Relaxed surfaces of HfTi4N5 (I4/mmm)

Miller indices refer to the conventional cell with roughly a = 3.0 Å, c = 21.4 Å. A slab's termination, or an adsorbate's site, needn't be the most stable one. Unless it was free, the lattice is the bulk crystal's, which may come from another functional.

A (001) slab (1 Hf, 5 N and 4 Ti atoms), relaxed in r2SCAN with the first 2 atoms held:
10
Lattice="3.0474 0 0 0 3.0474 0 0 0 23.5502" pbc="T T F"
N 0 0 11.712
Ti 1.524 1.524 11.723
N 0 0 7.475
Ti 1.524 1.524 7.628
Ti 0 0 9.614
N 1.524 1.524 9.612
Ti 0 0 13.772
N 1.524 1.524 13.831
Hf 1.524 1.524 15.924
N 0 0 16.135

A (110) slab (5 Hf, 25 N and 20 Ti atoms), relaxed in r2SCAN:
50
Lattice="4.3097 0 0 -2.1549 10.7663 0 0 0 23.6195" pbc="T T F"
N 2.155 0 7.37
Hf 0 0 7.465
N 0 2.228 7.461
N 2.155 4.335 7.519
N 0 6.431 7.519
N 2.155 8.539 7.461
Ti 2.155 2.309 7.656
Ti 0 4.349 7.697
Ti 2.155 6.417 7.697
Ti 0 8.458 7.656
N 0 0 9.57
Hf 2.155 0 9.63
Ti 0 2.246 9.659
N 2.155 2.207 9.675
N 0 4.334 9.695
Ti 2.155 4.31 9.698
N 2.155 6.432 9.695
Ti 0 6.456 9.698
Ti 2.155 8.521 9.659
N 0 8.56 9.675
Hf 0 0 11.81
N 2.155 0 11.81
N 0 2.206 11.81
Ti 2.155 2.264 11.81
Ti 0 4.313 11.81
N 2.155 4.336 11.81
N 0 6.43 11.81
Ti 2.155 6.453 11.81
Ti 0 8.502 11.81
N 2.155 8.56 11.81
N 2.155 2.207 13.944
N 0 4.334 13.924
Ti 2.155 4.31 13.922
N 2.155 6.432 13.924
Ti 0 6.456 13.922
N 0 8.56 13.944
N 0 0 14.05
Hf 2.155 0 13.989
Ti 0 2.246 13.961
Ti 2.155 8.521 13.961
Ti 0 4.349 15.922
Ti 2.155 6.417 15.922
Ti 2.155 2.309 15.964
Ti 0 8.458 15.964
N 2.155 4.335 16.1
N 0 6.431 16.1
Hf 0 0 16.155
N 2.155 0 16.25
N 0 2.228 16.158
N 2.155 8.539 16.158

A (112) slab (10 Hf, 50 N and 40 Ti atoms), relaxed in r2SCAN:
100
Lattice="4.3097 0 0 0 21.9596 0 0 0 25.5648" pbc="T T F"
N 2.155 0.331 7.307
Hf 0 0.397 7.414
N 0 2.345 7.884
N 0 13.311 7.962
Ti 2.155 2.344 8.12
Ti 2.155 13.378 8.119
N 2.155 4.344 8.39
N 2.155 15.254 8.422
Ti 0 4.306 8.576
Ti 0 15.247 8.594
N 0 6.348 8.829
N 0 17.277 8.794
Ti 2.155 6.294 8.992
Ti 2.155 17.247 8.992
N 2.155 19.307 9.139
N 2.155 8.364 9.196
Ti 0 19.184 9.286
Ti 0 8.302 9.393
Hf 2.155 21.421 9.384
N 0 21.56 9.38
N 0 10.481 9.575
Hf 2.155 10.46 9.61
Ti 0 12.616 9.916
Ti 0 1.809 10.029
N 2.155 1.753 10.018
N 2.155 12.694 10.019
N 0 3.853 10.51
Ti 2.155 3.861 10.52
N 0 14.772 10.507
Ti 2.155 14.761 10.532
N 2.155 16.851 10.939
Ti 0 5.928 10.972
N 2.155 5.897 10.959
Ti 0 16.909 10.958
Ti 2.155 18.914 11.312
N 0 18.956 11.319
Ti 2.155 7.922 11.354
N 0 7.973 11.392
Hf 0 21.135 11.593
N 2.155 21.123 11.601
N 2.155 10.131 11.718
Hf 0 10.13 11.795
N 0 1.317 12.108
Ti 2.155 1.365 12.088
N 0 12.291 12.126
Ti 2.155 12.343 12.109
Ti 0 3.376 12.549
N 2.155 3.402 12.558
Ti 0 14.359 12.56
N 2.155 14.379 12.575
N 0 5.464 13.006
Ti 2.155 5.489 13.016
N 0 16.446 12.99
Ti 2.155 16.466 13.005
N 2.155 18.534 13.439
Ti 0 7.5 13.477
N 2.155 7.548 13.457
Ti 0 18.482 13.456
N 0 20.694 13.847
Hf 2.155 20.695 13.77
N 0 9.702 13.964
Hf 2.155 9.689 13.972
Ti 0 0.944 14.21
N 2.155 0.892 14.173
N 2.155 11.869 14.245
Ti 0 11.911 14.253
Ti 2.155 2.937 14.593
N 0 2.968 14.606
Ti 2.155 13.916 14.607
N 0 13.974 14.626
Ti 0 5.004 15.045
Ti 0 16.064 15.032
N 2.155 5.012 15.055
N 2.155 16.053 15.057
N 0 7.112 15.547
Ti 2.155 7.056 15.535
N 0 18.131 15.546
Ti 2.155 18.209 15.649
N 2.155 20.344 15.989
Hf 0 20.365 15.955
Ti 2.155 0.563 16.172
N 2.155 9.265 16.185
Hf 0 9.404 16.18
Ti 2.155 11.641 16.279
N 0 0.501 16.369
N 0 11.518 16.426
Ti 0 2.571 16.573
Ti 0 13.578 16.572
N 2.155 2.518 16.736
N 2.155 13.548 16.771
Ti 2.155 4.559 16.989
Ti 2.155 15.578 16.97
N 0 15.571 17.143
N 0 4.521 17.175
Ti 0 6.522 17.445
Ti 0 17.447 17.446
N 2.155 17.514 17.603
N 2.155 6.52 17.681
Hf 2.155 8.468 18.151
N 0 8.534 18.258
